Relaxed crystal structures

BiClF2 (Cmcm), relaxed in r2SCAN+rVV10:
{"group": "Cmcm", "cell": {"a": 3.867, "b": 9.882, "c": 7.103}, "sites": [["Bi", "4c", 0, 0.2577, 0.25], ["Cl", "4c", 0, 0.5469, 0.25], ["F", "8f", 0, 0.1762, 0.5661]]}

BiClF2 (P21/m), relaxed in r2SCAN+rVV10:
{"group": "P2_1/m", "cell": {"a": 5.796, "b": 3.861, "c": 6.518, "beta": 111.12}, "sites": [["Bi", "2e", 0.3207, 0.25, 0.1615], ["F", "2e", 0.112, 0.75, 0.9441], ["F", "2e", 0.5793, 0.75, 0.154], ["Cl", "2e", 0.2301, 0.75, 0.4419]]}

BiCl3 (Pnma), no spin, relaxed in r2SCAN+rVV10:
{"group": "Pnma", "cell": {"a": 7.525, "b": 8.826, "c": 6.257}, "sites": [["Bi", "4c", 0.93, 0.25, 0.0145], ["Cl", "4c", 0.0456, 0.25, 0.6362], ["Cl", "8d", 0.1757, 0.0619, 0.1431]]}

BiF3 (Pnma), no spin, relaxed in r2SCAN+rVV10:
{"group": "Pnma", "cell": {"a": 6.792, "b": 7.149, "c": 4.358}, "sites": [["Bi", "4c", 0.3729, 0.25, 0.0682], ["F", "4c", 0.513, 0.25, 0.5671], ["F", "8d", 0.163, 0.0685, 0.4038]]}
